Relaxed structures: amorphous SiO2/HfO2 with an oxide layer of 75% Ag and 25% Ac

Each slab has the added oxide between SiO2 below and HfO2 above. Learned potentials melted, quenched and relaxed it. DFT then relaxed only its middle, for up to 12 steps.

A slab (Ac2Ag6Hf24O102Si24), relaxed in r2SCAN:
158
Lattice="10.5 0 0 0 10.5 0 0 0 29" pbc="T T F"
O 10.174 3.996 5.311
O 0.719 6.55 5.378
O 10.313 9.225 5.471
O 7.575 3.194 5.612
O 9.475 1.37 5.702
O 2.319 4.42 5.689
O 6.128 1.006 5.788
Si 0.816 5 5.943
Si 9.132 2.937 6.019
O 4.923 3.544 5.963
Si 0.765 8.012 6.082
O 2.261 8.677 6.142
O 4.152 6.164 6.231
Si 6.217 2.586 6.29
Si 10.264 0.127 6.355
O 5.412 8.695 6.365
O 3.888 0.28 6.542
Si 3.755 4.588 6.462
O 1.303 0.606 6.571
Si 5.433 10.312 6.683
Si 2.505 10.096 6.944
Si 4.936 7.294 7.108
O 0.504 5.069 7.541
O 9.269 3.171 7.623
O 6.242 6.45 7.555
O 0.287 7.834 7.626
O 9.679 10.195 7.818
O 6.409 2.52 7.915
O 3.454 4.271 8.025
O 8.171 8.088 7.976
O 6.099 10.469 8.166
Si 9.75 4.507 8.408
O 4.032 7.667 8.412
Si 9.619 8.668 8.376
O 8.523 5.543 8.534
Si 7.463 6.754 8.548
O 2.544 9.824 8.536
Si 6.594 1.3 8.976
Si 9.51 0.37 9.539
O 8.093 1.036 9.528
Si 3.199 8.642 9.45
Si 3.087 4.145 9.577
O 2.184 2.804 9.76
O 10.25 3.865 9.808
O 2.069 5.363 9.9
O 9.639 9.292 9.9
O 0.207 1.254 9.957
O 1.877 7.915 10.022
O 5.546 1.554 10.167
O 7.445 7.064 10.157
O 4.487 4.032 10.369
Si 0.736 2.768 10.493
O 10.178 6.652 10.609
O 4.003 9.342 10.604
Si 1.327 6.559 10.725
Si 5.107 2.764 11.245
Si 8.618 6.535 11.307
O 8.358 4.941 11.458
Ag 5.949 8.971 11.496
O 6.581 3.115 11.814
O 0.864 2.639 12.059
O 1.865 6.364 12.215
O 3.97 2.352 12.285
Ac 2.7 0.271 12.36
Si 7.483 4.197 12.627
O 8.406 7.331 12.69
O 4.456 7.198 12.83
Si 2.871 7.232 13.238
O 2.173 8.652 13.348
Ag 2.367 3.843 13.4
O 6.508 5.214 13.37
O 4.509 10.343 13.523
O 6.874 9.19 13.618
O 8.51 3.522 13.659
Hf 6.276 7.185 13.864
Ag 10.074 2.018 14.204
O 2.784 6.176 14.499
Si 5.61 9.833 14.547
Ac 9.268 8.76 14.983
Ag 7.436 2.428 15.193
O 5.207 8.34 15.233
O 0.171 0.314 15.371
O 6.068 0.458 15.55
O 7.413 7.057 15.563
O 1.179 4.445 15.706
Ag 8.588 5.04 15.665
Si 1.686 6.002 15.675
O 0.56 7.195 15.667
Ag 6.093 4.09 17.026
O 2.363 6.322 17.119
Hf 6.072 7.72 17.225
O 7.374 9.435 17.227
O 7.327 2.054 17.301
O 9.897 2.334 17.313
O 5.042 6 17.273
O 9.924 9.098 17.34
Hf 0.525 0.511 17.365
O 4.675 2.151 17.371
O 4.795 9.302 17.506
O 10.141 5.692 17.59
Hf 5.971 0.577 17.668
Hf 0.722 3.826 17.701
O 1.858 1.927 17.886
Hf 0.851 7.631 17.897
O 1.885 9.527 17.869
O 7.564 7.317 18.619
O 2.366 4.234 18.731
Hf 3.693 5.831 18.826
Hf 8.534 2.275 18.904
Hf 3.576 2.495 18.906
O 7.63 4.12 18.896
Hf 8.553 9.286 18.896
Hf 8.721 5.705 19.032
Hf 3.525 9.136 19.012
O 9.97 0.469 19.229
O 7.368 0.497 19.261
O 2.326 7.439 19.277
O 4.48 0.543 19.398
O 10.106 3.914 19.442
O 4.874 7.565 19.378
O 4.745 4.108 19.452
O 10.018 7.591 19.455
O 3.608 2.294 21.068
O 8.859 2.296 21.072
O 3.599 5.78 21.07
O 8.849 5.78 21.072
O 3.606 9.284 21.069
O 8.858 9.284 21.07
O 0.882 2.286 21.262
O 6.133 2.289 21.265
O 0.876 5.782 21.267
O 6.125 5.788 21.271
O 0.883 9.28 21.259
O 6.129 9.285 21.266
Hf 5.018 0.538 21.554
Hf 10.269 0.533 21.552
Hf 5.012 4.037 21.557
Hf 10.259 4.032 21.558
Hf 5.012 7.535 21.558
Hf 10.264 7.531 21.555
Hf 2.349 9.281 22.65
Hf 2.35 2.285 22.65
Hf 7.601 2.288 22.655
Hf 2.345 5.78 22.654
Hf 7.596 5.785 22.658
Hf 7.599 9.285 22.652
O 3.64 0.537 23.019
O 8.892 0.537 23.019
O 3.636 4.034 23.028
O 8.886 4.036 23.033
O 3.637 7.533 23.025
O 8.889 7.533 23.023
O 1.201 0.531 23.077
O 6.452 0.536 23.08
O 1.195 4.032 23.084
O 6.445 4.036 23.086
O 1.197 7.534 23.082
O 6.447 7.54 23.088

A slab (Ac2Ag6Hf24O102Si24), relaxed in r2SCAN:
158
Lattice="10.5 0 0 0 10.5 0 0 0 29" pbc="T T F"
O 3.506 0.895 5.269
O 6.03 0.002 5.396
O 0.724 1.404 5.419
O 8.492 1.073 5.497
O 3.828 8.836 5.708
Si 4.524 10.298 5.932
Si 2.151 1.126 6.152
Si 7.138 0.727 6.342
Si 9.848 1.529 6.276
O 7.426 4.479 6.325
O 1.508 7.546 6.269
O 4.62 3.964 6.381
O 1.972 4.996 6.478
O 9.909 5.659 6.559
O 9.697 3.078 6.683
Si 2.565 8.672 6.752
O 6.497 2.115 6.912
Si 0.924 6.165 6.943
O 1.912 10.171 6.874
O 2.488 2.455 7.048
Si 6.124 3.7 6.984
Si 3.104 3.962 7.048
Si 8.919 4.444 7.031
O 7.571 10.186 7.525
O 4.598 0.019 7.57
O 9.974 0.565 7.59
O 3.237 8.404 8.227
Si 8.942 10.105 8.408
O 6.092 4.233 8.527
O 3.309 4.565 8.514
O 0.801 6.593 8.512
O 8.658 4.427 8.65
O 9.435 8.549 8.642
Si 4.135 9.627 8.855
O 6.95 6.703 9.456
Si 10.341 7.467 9.483
O 3.145 0.073 9.63
O 5.385 8.911 9.596
Si 8.078 5.543 9.748
O 8.816 0.339 9.858
O 4.307 6.543 9.881
Si 3.619 5.078 10.021
Si 6.132 3.661 10.072
Si 5.653 7.409 10.185
O 6.219 2.065 10.296
O 9.363 6.403 10.252
O 0.778 8.258 10.534
O 4.754 4.156 10.723
O 2.533 2.405 10.814
O 7.373 4.488 10.783
Si 2.924 0.901 10.994
Ag 0.388 2.575 11.037
O 2.416 5.218 11.123
Si 8.612 0.279 11.467
O 1.653 0.068 11.637
O 4.396 0.572 11.71
Si 5.885 1.196 11.662
O 7.039 0.043 11.759
O 5.81 7.565 11.786
Si 0.699 9.284 11.788
O 9.613 9.606 12.002
O 9.1 1.648 12.249
Ag 3.737 7.787 12.543
Si 2.384 4.908 12.738
O 6.049 2.195 12.906
O 1.293 8.618 13.116
O 1.294 3.777 13.179
Ag 6.022 6.041 13.172
O 3.813 4.509 13.307
O 2.065 6.302 13.533
Si 9.366 1.597 13.946
O 3.12 1.868 13.978
O 0.496 1.419 14.062
Si 1.671 2.542 14.241
Hf 4.932 3.139 14.195
Si 1.138 7.449 14.261
O 10.122 6.917 14.425
O 8.588 0.291 14.489
O 8.915 2.924 14.703
O 6.238 4.62 14.659
Ag 9.133 8.805 14.714
Ag 2.75 10.386 15.173
Ag 6.733 0.924 15.395
Ac 8.572 5.178 15.38
O 1.827 8.134 15.544
O 1.703 3.156 15.729
O 5.046 2.233 15.97
O 7.639 7.037 16.721
Ac 5.371 8.006 16.946
O 3.337 6.719 17.368
O 3.378 9.528 17.36
O 7.213 4.252 17.531
O 10.344 4.267 17.537
O 0.038 6.932 17.483
O 0.055 9.457 17.537
O 7.272 9.532 17.496
O 10.465 1.726 17.577
O 7.196 1.735 17.672
Hf 1.599 3.043 17.692
O 3.586 3.893 17.716
Hf 1.777 8.046 17.689
Hf 5.47 2.97 17.789
Hf 8.898 8.205 17.839
Hf 8.843 2.796 18.117
O 2.071 1.382 18.808
O 5.094 1.378 18.915
O 5.413 6.587 18.896
Hf 0.141 0.272 19.035
Hf 3.546 5.511 18.99
Hf 3.587 0.035 19.096
Hf 7.05 0.217 19.079
Hf 7.07 5.516 19.147
Hf 0.055 5.609 19.093
O 1.81 6.684 19.307
O 8.722 6.709 19.254
O 8.866 1.368 19.5
O 1.688 4.175 19.459
O 1.811 9.372 19.514
O 5.34 9.419 19.517
O 8.834 9.391 19.548
O 5.422 4.135 19.555
O 8.823 4.153 19.617
O 3.569 0.048 21.209
O 7.072 0.049 21.211
O 0.074 0.05 21.205
O 0.075 5.299 21.201
O 3.56 5.3 21.202
O 7.065 5.299 21.197
O 0.074 2.773 21.404
O 3.572 2.772 21.402
O 7.076 2.774 21.399
O 0.068 8.024 21.397
O 3.567 8.024 21.403
O 7.069 8.023 21.394
Hf 1.822 3.89 21.69
Hf 5.322 3.889 21.683
Hf 8.825 3.888 21.686
Hf 1.818 9.141 21.69
Hf 5.319 9.141 21.693
Hf 8.82 9.141 21.689
Hf 0.074 1.302 22.793
Hf 3.573 1.303 22.793
Hf 7.075 1.306 22.793
Hf 0.068 6.555 22.787
Hf 3.565 6.551 22.787
Hf 7.067 6.553 22.782
O 1.821 0.01 23.165
O 5.322 0.011 23.166
O 8.827 0.01 23.163
O 1.825 2.453 23.22
O 5.326 2.453 23.213
O 8.823 2.453 23.22
O 1.819 5.261 23.163
O 5.315 5.26 23.152
O 8.819 5.263 23.153
O 1.814 7.703 23.216
O 5.32 7.7 23.215
O 8.815 7.703 23.214

A slab (Ac2Ag6Hf24O102Si24), relaxed in r2SCAN:
158
Lattice="10.5 0 0 0 10.5 0 0 0 29" pbc="T T F"
O 4.682 3.587 5.375
O 3.889 1.062 5.459
O 7.399 4.626 5.487
O 5.248 6.187 5.452
O 4.439 8.883 5.549
O 2.062 2.992 5.811
O 0.279 1.008 5.891
Si 5.783 4.693 5.87
Si 3.622 2.554 6.098
O 9.86 3.636 6.063
O 8.658 9.953 6.148
O 9.553 6.292 6.221
Si 5.192 7.603 6.247
Si 4.602 10.347 6.256
O 6.201 0.14 6.424
Si 0.587 2.57 6.383
Si 8.778 4.847 6.387
O 6.732 8.081 6.524
O 0.325 8.695 6.658
Si 10.162 10.208 6.689
Si 7.301 9.563 6.926
Si 10.303 7.266 7.312
O 5.727 4.439 7.463
O 4.367 7.405 7.617
O 3.867 2.398 7.717
O 4.069 10.345 7.801
O 8.222 4.952 7.934
O 1.017 6.368 7.928
O 0.714 2.523 7.999
O 10.142 0.188 8.243
O 7.586 9.566 8.529
Si 6.739 4.906 8.62
O 9.318 7.638 8.556
Si 4.22 1.172 8.743
Si 10.347 1.604 9.01
Si 4.479 6.776 9.091
O 3.196 5.737 9.233
O 6.001 6.184 9.244
O 8.886 2.145 9.389
Si 1.632 6.264 9.453
Si 8.612 8.739 9.526
O 6.695 3.651 9.635
O 4.877 1.156 10.129
O 1.798 7.78 10.071
O 0.91 1.536 10.222
O 0.634 5.288 10.296
O 4.333 7.805 10.322
Si 7.907 2.933 10.424
O 9.574 9.675 10.435
O 7.696 7.983 10.618
O 8.75 4.135 11.051
O 7.156 1.807 11.335
Si 2.967 7.878 11.268
Si 5.836 0.896 11.547
Si 10.205 4.713 11.543
O 6.16 9.835 11.641
Si 0.919 1.868 11.831
Si 7.239 8.652 12.025
O 0.433 3.375 12.102
Si 9.949 9.734 12.056
O 2.592 6.592 12.162
O 3.304 9.137 12.233
O 2.449 1.802 12.307
O 10.43 0.743 12.423
O 0.448 8.588 12.45
O 9.883 5.858 12.615
O 8.45 9.535 12.736
O 4.96 1.414 12.762
O 6.956 7.481 13.067
Si 3.494 1.565 13.524
Ag 4.044 5.811 13.583
Hf 0.949 6.987 13.691
Si 3.499 9.157 13.907
O 7.504 4.534 14.194
Hf 8.163 6.3 14.201
O 3.069 0.207 14.282
O 1.349 5.232 14.518
O 2.42 8.126 14.53
O 4.991 8.98 14.462
O 3.681 2.746 14.569
O 9.821 7.335 14.808
O 9.791 0.174 15.444
Ac 7.669 9.651 15.411
O 4.103 5.081 15.59
Ac 6.036 3.572 15.744
Hf 2.327 4.025 15.651
O 1.179 2.419 15.94
O 7.365 6.92 15.968
Ag 4.833 7.241 15.955
O 7.018 1.391 16.204
Ag 0.445 8.398 16.395
Ag 3.841 0.112 16.671
Hf 0.197 1.06 16.902
O 1.592 10.048 17.242
O 2.018 4.574 17.564
O 8.657 4.618 17.558
O 5.805 5.106 17.712
O 8.645 9.886 17.685
O 5.776 10.1 17.651
Ag 0.419 6.016 17.861
Hf 7.508 6.221 17.956
Ag 3.125 6.494 18.02
Hf 7.35 0.95 18.133
O 9.275 1.917 18.185
O 4.076 2.843 18.402
O 9.306 7.201 18.482
O 3.486 8.426 18.694
O 1.605 1.566 18.865
O 6.942 2.605 19.134
O 6.842 7.795 19.064
Hf 8.892 3.631 19.25
Hf 2.057 10.052 19.192
Hf 2.201 3.437 19.274
Hf 5.396 3.962 19.329
Hf 5.284 9.099 19.308
Hf 8.827 8.874 19.385
O 0.265 4.318 19.707
O 7.353 5.047 19.833
O 0.13 9.84 19.802
O 3.877 0.036 19.928
O 3.658 4.886 19.915
O 7.213 10.242 19.871
O 1.97 3.699 21.495
O 5.468 3.698 21.495
O 8.964 3.7 21.498
O 1.979 8.949 21.491
O 5.48 8.948 21.496
O 8.975 8.95 21.492
O 1.972 0.978 21.685
O 5.473 0.977 21.692
O 8.972 0.981 21.689
O 1.973 6.227 21.689
O 5.475 6.228 21.691
O 8.974 6.228 21.69
Hf 0.222 5.114 21.978
Hf 3.723 5.114 21.976
Hf 7.222 5.113 21.979
Hf 0.222 10.365 21.971
Hf 3.722 10.364 21.975
Hf 7.223 10.364 21.978
Hf 1.969 2.449 23.078
Hf 5.469 2.452 23.081
Hf 8.969 2.45 23.082
Hf 1.976 7.702 23.077
Hf 5.477 7.701 23.082
Hf 8.976 7.701 23.079
O 0.225 8.997 23.444
O 0.222 1.303 23.502
O 3.717 1.306 23.501
O 7.221 1.303 23.506
O 0.215 3.746 23.452
O 3.718 3.749 23.453
O 7.213 3.746 23.456
O 0.226 6.555 23.505
O 3.725 6.557 23.501
O 7.227 6.554 23.506
O 3.727 9 23.453
O 7.228 8.997 23.454

A slab (Ac2Ag6Hf24O102Si24), relaxed in r2SCAN:
158
Lattice="10.5 0 0 0 10.5 0 0 0 29" pbc="T T F"
O 6.951 3.549 5.41
O 6.337 0.711 5.48
O 8.089 6.135 5.736
O 4.456 2.57 5.781
O 9.718 8.455 5.793
Si 6.037 2.273 5.921
O 1.895 8.942 5.944
O 7.079 8.586 5.962
O 0.237 0.528 6.087
Si 8.378 7.651 6.328
O 2.039 2.406 6.417
Si 7.242 4.876 6.382
Si 0.393 9.435 6.386
Si 6.135 9.835 6.401
O 3.613 6.975 6.471
O 4.548 9.423 6.451
O 5.799 5.492 6.776
Si 3.227 8.515 6.799
O 9.952 2.892 6.908
Si 0.662 1.818 6.993
Si 3.451 2.865 7.036
O 3.433 4.455 7.318
Si 4.321 5.8 7.342
O 6.229 2.314 7.519
O 8.01 4.345 7.727
O 8.595 7.397 7.915
O 6.647 10.227 7.899
O 0.296 9.447 7.999
Si 8.977 3.139 8.191
O 2.76 8.645 8.373
Si 6.831 1.205 8.52
O 3.767 2.085 8.454
O 0.946 1.65 8.604
O 8.358 1.677 8.622
O 4.397 6.359 8.838
Si 1.286 8.733 9.06
O 0.512 7.299 9.237
Si 9.37 7.428 9.337
O 9.776 3.429 9.544
O 5.992 1.358 9.862
Si 4.341 1.624 9.93
Si 0.158 2.118 9.962
O 8.808 6.165 10.147
O 9.125 8.833 10.148
O 3.84 0.117 10.331
Si 4.722 6.548 10.422
O 1.44 9.656 10.359
O 9.867 0.887 10.707
O 6.254 6.153 10.782
O 4.652 8.126 10.77
O 1.127 2.797 11.029
O 4.116 2.657 11.104
Ag 6.066 3.545 11.326
O 3.66 5.662 11.298
Si 9.424 9.934 11.292
Si 7.771 5.984 11.389
Si 4.305 9.534 11.452
Si 1.632 9.988 11.948
O 7.87 4.541 12.083
O 8.102 10.024 12.19
O 5.504 10.178 12.317
O 2.985 9.236 12.403
O 0.118 9.494 12.386
O 8.225 7.094 12.475
O 1.845 0.969 12.616
Si 1.321 2.546 12.605
Si 3.026 5.187 12.731
Ag 10.384 6.675 12.767
Si 6.882 0.323 12.913
O 7.109 1.887 12.867
O 2.464 3.644 12.996
O 1.901 6.216 13.22
Ag 4.686 2.476 13.543
O 0.038 2.636 13.593
O 4.276 5.135 13.794
Ac 8.037 3.701 14.335
Ag 10.111 0.674 14.366
O 5.032 7.67 14.447
O 6.941 10.302 14.468
Ac 7.694 7.866 14.645
Si 5.012 6.067 14.899
O 6.548 5.601 14.995
O 9.667 9.271 15.26
O 6.156 2.428 15.43
Ag 1.785 5.869 15.376
O 9.434 6.155 15.401
O 4.269 10.436 15.716
Ag 2.21 0.641 15.794
Hf 6.105 0.66 16.117
Hf 4.194 8.437 16.178
O 4.165 6.27 16.283
O 2.28 8.55 16.792
O 6.099 8.851 16.81
O 8.095 0.486 17.123
Hf 9.706 9.673 17.114
Hf 9.892 6.097 17.245
O 0.533 0.665 17.276
O 1.16 5.074 17.399
O 8.629 4.567 17.58
O 8.299 7.985 17.791
O 5.851 1.158 18.194
O 0.183 7.988 18.163
O 4.226 8.162 18.477
O 2.923 1.204 18.642
Hf 6.191 8.204 18.715
Hf 2.209 8.263 18.734
O 4.091 3.799 18.783
Hf 2.342 4.638 18.933
Hf 7.866 1.035 19.025
Hf 0.844 1.149 19.148
O 9.513 2.345 19.127
Hf 4.498 1.97 19.327
O 9.46 10.146 19.299
Hf 8.727 4.166 19.447
O 9.638 6.035 19.479
O 2.082 6.46 19.707
Hf 9.107 7.938 19.662
O 6.935 9.754 19.742
O 7.076 2.92 19.769
O 1.485 3.059 19.761
O 7.131 6.754 19.755
O 1.617 9.844 19.791
O 0.18 1.174 21.38
O 5.429 1.175 21.387
O 0.18 4.675 21.381
O 5.43 4.674 21.387
O 0.181 8.174 21.382
O 5.431 8.173 21.386
O 2.708 1.169 21.582
O 7.956 1.169 21.582
O 2.708 4.67 21.58
O 7.956 4.67 21.581
O 2.709 8.169 21.578
O 7.958 8.168 21.582
Hf 1.595 2.919 21.865
Hf 6.844 2.92 21.87
Hf 1.595 6.419 21.864
Hf 6.844 6.419 21.87
Hf 1.596 9.919 21.865
Hf 6.845 9.918 21.871
Hf 4.181 1.168 22.971
Hf 9.433 1.169 22.966
Hf 4.18 4.669 22.971
Hf 9.432 4.669 22.967
Hf 4.18 8.168 22.969
Hf 9.433 8.167 22.968
O 0.227 2.921 23.337
O 5.476 2.921 23.345
O 0.228 6.422 23.339
O 5.476 6.422 23.344
O 0.227 9.923 23.338
O 5.476 9.921 23.343
O 3.035 2.92 23.393
O 8.287 2.92 23.393
O 3.034 6.419 23.392
O 8.287 6.418 23.395
O 3.035 9.919 23.393
O 8.287 9.919 23.394

A slab (Ac2Ag6Hf24O102Si24), relaxed in r2SCAN:
158
Lattice="10.5 0 0 0 10.5 0 0 0 29" pbc="T T F"
O 7.549 8.555 5.23
O 9.002 6.321 5.411
O 10.416 8.448 5.366
O 5.518 10.246 5.574
O 6.22 2.295 5.761
Si 8.935 7.883 5.771
O 3.552 1.296 5.871
O 8.865 1.651 5.954
O 2.024 6.709 6.023
O 2.268 9.375 5.983
O 0.997 1.225 6.1
O 8.237 4.099 6.221
O 0.493 4.634 6.169
Si 5.123 1.172 6.251
Si 1.264 8.144 6.27
Si 6.49 9.203 6.309
Si 9.44 5.14 6.439
Si 2.34 0.419 6.505
Si 7.66 2.62 6.473
Si 10.136 1.412 6.924
Si 1.809 5.321 6.89
O 3.163 4.462 7.192
O 5.609 8.139 7.164
O 8.773 8.165 7.379
O 7.305 10.165 7.357
O 9.89 0.076 7.803
O 0.75 8.021 7.819
O 5.156 1.197 7.889
O 9.471 5.821 7.917
O 10.246 2.674 7.953
O 2.434 0.303 8.115
O 7.465 2.416 8.077
Si 8.641 9.618 8.081
O 1.423 5.681 8.443
O 5.323 3.706 8.589
Si 4.047 4.688 8.584
O 4.529 6.225 8.595
Si 0.167 6.698 8.615
Si 5.025 7.752 8.64
Si 6.013 2.256 8.786
O 3.753 8.69 9.056
Ag 2.119 2.468 9.217
Si 9.173 2.912 9.242
Si 2.808 9.883 9.446
O 8.485 9.35 9.645
O 3.155 4.258 9.838
O 8.937 4.295 9.823
O 6.132 7.858 9.752
O 1.417 9.459 10.093
O 6.289 1.632 10.209
O 8.923 1.662 10.196
O 0.053 7.189 10.163
O 3.577 0.326 10.543
Ag 8.215 5.974 10.985
Ag 5.515 6.401 11.137
Si 0.657 8.435 11.092
Si 7.607 1.595 11.254
Si 8.361 9.202 11.276
Ag 3.653 3.218 11.613
O 7.623 0.066 11.79
O 9.93 9.22 11.76
Si 4.388 0.131 11.941
O 7.725 7.929 12.01
O 1.714 8.028 12.237
O 7.38 2.746 12.268
O 4.789 9.236 12.438
O 5.21 5.034 12.681
O 4.502 1.467 12.756
O 2.869 4.233 13.63
Si 4.078 5.293 13.783
O 3.528 6.852 13.759
Si 1.991 7.465 13.751
O 0.968 6.236 13.956
Ac 6.238 7.845 14.018
O 10.224 3.336 14.093
Ac 6.115 2.721 14.347
O 8.127 1.597 14.628
Hf 1.174 4.471 14.793
O 1.788 8.526 14.961
Si 9.165 2.663 15.136
O 4.966 5.174 15.154
Ag 10.039 8.206 15.204
O 6.66 9.756 15.203
O 8.234 7.027 15.281
O 8.125 3.896 15.684
O 4.996 1.174 16.19
O 4.377 9.099 16.2
O 10.136 2.161 16.325
O 2.539 4.478 16.276
Si 5.606 10.15 16.301
O 10.462 5.226 16.403
Hf 8.465 5.639 16.565
Hf 2.579 8.63 17.014
Hf 4.591 5.24 17.167
O 3.164 6.752 17.197
O 6.26 6.423 17.384
O 5.594 3.528 17.458
O 0.772 7.461 17.727
O 1.382 -0.001 17.817
Hf 1.527 5.467 17.792
O 6.298 10.412 17.819
Hf 0.128 1.573 18.102
Hf 5.25 1.772 18.181
O 1.091 3.414 18.337
O 8.653 6.064 18.57
O 8.883 1.074 18.825
O 3.334 4.726 18.803
O 3.405 9.107 18.751
O 3.49 1.673 19.124
Hf 6.847 6.994 19.256
O 8.499 8.543 19.265
Hf 10.163 7.346 19.394
Ag 7.942 3.674 19.582
Hf 7.469 10.31 19.561
Hf 2.284 10.324 19.678
Hf 2.469 3.275 19.772
O 0.729 5.594 19.783
O 6.282 1.58 19.883
O 1.069 1.622 20.024
O 6.143 5.351 19.977
O 6.092 8.753 19.976
O 0.809 8.908 20.021
O 4.396 0.018 21.586
O 9.647 0.016 21.578
O 4.391 3.521 21.588
O 9.643 3.524 21.578
O 4.392 7.018 21.588
O 9.644 7.017 21.578
O 1.673 0.013 21.777
O 6.921 0.015 21.779
O 1.671 3.513 21.78
O 6.918 3.517 21.783
O 1.671 7.012 21.782
O 6.92 7.016 21.784
Hf 0.561 1.762 22.062
Hf 5.808 1.765 22.072
Hf 0.557 5.263 22.065
Hf 5.806 5.267 22.073
Hf 0.561 8.762 22.063
Hf 5.809 8.766 22.072
Hf 3.143 0.012 23.17
Hf 8.397 0.014 23.164
Hf 3.142 3.512 23.172
Hf 8.396 3.516 23.166
Hf 3.143 7.012 23.172
Hf 8.397 7.014 23.167
O 4.439 1.766 23.544
O 9.691 1.768 23.532
O 4.436 5.267 23.547
O 9.689 5.268 23.539
O 4.439 8.765 23.543
O 9.691 8.764 23.534
O 1.996 1.761 23.593
O 7.251 1.765 23.593
O 1.996 5.26 23.595
O 7.249 5.266 23.596
O 1.996 8.764 23.594
O 7.25 8.767 23.594

A slab (Ac2Ag6Hf24O102Si24), relaxed in r2SCAN:
158
Lattice="10.5 0 0 0 10.5 0 0 0 29" pbc="T T F"
O 6.747 2.186 5.439
O 5.884 4.93 5.352
O 7.482 9.965 5.505
O 4.007 6.961 5.637
O 6.456 7.503 5.65
O 4.28 2.982 5.801
O 2.08 8.963 5.845
O 2.395 1.121 5.921
Si 5.82 3.424 6.008
O 1.711 3.65 6.005
O 1.597 6.34 5.974
Si 5.43 6.338 6.08
Si 7.099 0.85 6.305
Si 2.645 7.499 6.326
Si 7.484 8.54 6.316
Si 2.865 2.581 6.441
O 9.919 5.189 6.424
O 8.898 7.745 6.363
Si 1.023 4.974 6.616
Si 1.762 10.338 6.675
O 0.201 0.15 7.005
O 5.765 0.5 7.205
O 8.332 1.097 7.325
Si 9.241 6.435 7.253
O 6.34 3.605 7.549
O 5.428 6.012 7.695
O 7.943 5.783 7.945
O 2.886 7.628 7.931
O 7.07 8.876 7.865
O 3.097 2.569 8.041
Si 9.657 0.679 8.135
O 2.472 10.2 8.119
O 1.308 4.886 8.218
Si 6.574 5.019 8.332
O 10.321 6.966 8.375
Si 6.027 9.979 8.455
O 10.076 2.051 8.93
Si 3.154 8.936 8.853
O 4.735 9.194 8.983
O 9.451 9.998 9.191
Si 0.398 5.723 9.302
Si 2.85 2.63 9.646
O 6.568 0.319 9.707
O 9.847 4.553 9.87
O 6.573 4.824 9.905
Si 0.037 3.094 10.079
O 1.596 3.53 10.083
O 2.371 1.185 10.274
O 2.741 8.428 10.346
O 4.034 3.33 10.519
O 1.112 6.364 10.574
Si 9.438 9.723 10.792
Si 6.978 0.892 11.148
O 7.031 2.508 11.084
O 3.611 5.924 11.158
Si 2.435 7.056 11.179
Si 6.843 4.093 11.31
O 9.134 8.286 11.311
O 0.451 10.113 11.38
O 8.469 0.37 11.48
Si 1.276 0.989 11.487
O 0.094 2.201 11.477
Si 4.024 4.455 11.738
O 8.104 4.646 12.121
O 5.57 4.505 12.226
O 5.948 0.402 12.295
O 2.093 7.455 12.715
O 2.111 1.009 12.851
O 3.266 4.036 13.103
Ac 10.11 7.971 13.516
Ag 3.579 8.624 13.549
Ag 9.575 2.345 13.581
Si 8.226 5.363 13.595
O 7.774 6.904 13.693
O 9.845 5.353 13.807
Si 5.812 0.644 13.905
O 4.901 1.946 14.141
Hf 2.808 2.283 14.152
O 4.945 9.814 14.541
O 7.215 0.439 14.643
O 1.155 3.194 14.691
O 7.491 4.455 14.711
Ag 4.851 4.575 14.778
Ag 5.938 7.345 14.883
O 9.792 9.618 15.198
Hf 0.341 4.844 15.526
O 0.563 6.897 15.646
O 2.867 0.992 15.698
O 9.014 2.4 15.753
Ag 2.864 6.923 15.798
Hf 8.66 0.424 16.097
Hf 4.397 9.663 16.527
Hf 7.626 3.662 16.555
O 2.027 4.895 16.601
O 5.74 4.79 16.742
O 6.537 1.974 16.861
O 9.607 4.707 17.105
O 5.652 8.333 17.147
O 2.585 9.106 17.08
O 0.072 0.577 17.227
Hf 2.117 0.742 17.454
O 8.155 9.476 17.502
Ac 10.49 8.357 17.577
O 4.32 0.554 17.925
O 1.8 2.445 18.311
O 7.569 4.371 18.511
Hf 1.773 4.522 18.511
Hf 6.292 1.431 18.726
O 8.311 1.512 18.671
Hf 5.479 4.95 18.727
Hf 6.966 8.365 18.705
O 3.548 5.079 18.775
O 8.594 7.12 18.757
Hf 10.215 1.537 19.072
Hf 9.222 5.258 19.125
O 0.627 6.177 19.103
O 0.034 3.493 19.54
O 5.972 6.734 19.504
O 6.197 10.049 19.537
O 0.858 10.345 19.495
O 5.645 3.088 19.556
Ag 3.339 10.059 19.861
O 4.481 1.456 21.192
O 9.729 1.459 21.189
O 4.477 4.946 21.194
O 9.726 4.946 21.2
O 4.479 8.446 21.187
O 9.728 8.445 21.189
O 1.754 1.449 21.38
O 7.004 1.452 21.388
O 1.75 4.945 21.394
O 7.002 4.949 21.397
O 1.75 8.443 21.378
O 7.001 8.45 21.385
Hf 0.634 3.196 21.679
Hf 5.886 3.2 21.681
Hf 0.634 6.693 21.679
Hf 5.886 6.699 21.676
Hf 0.638 10.197 21.666
Hf 5.889 10.201 21.675
Hf 3.22 1.446 22.771
Hf 8.473 1.45 22.774
Hf 3.221 4.944 22.776
Hf 8.47 4.948 22.783
Hf 3.219 8.443 22.766
Hf 8.47 8.449 22.772
O 4.51 6.697 23.143
O 4.51 10.197 23.138
O 9.762 10.201 23.134
O 2.071 3.192 23.205
O 4.51 3.198 23.151
O 7.322 3.199 23.21
O 9.762 3.196 23.153
O 2.072 6.699 23.202
O 7.32 6.704 23.204
O 9.761 6.701 23.15
O 2.071 10.194 23.192
O 7.323 10.2 23.203
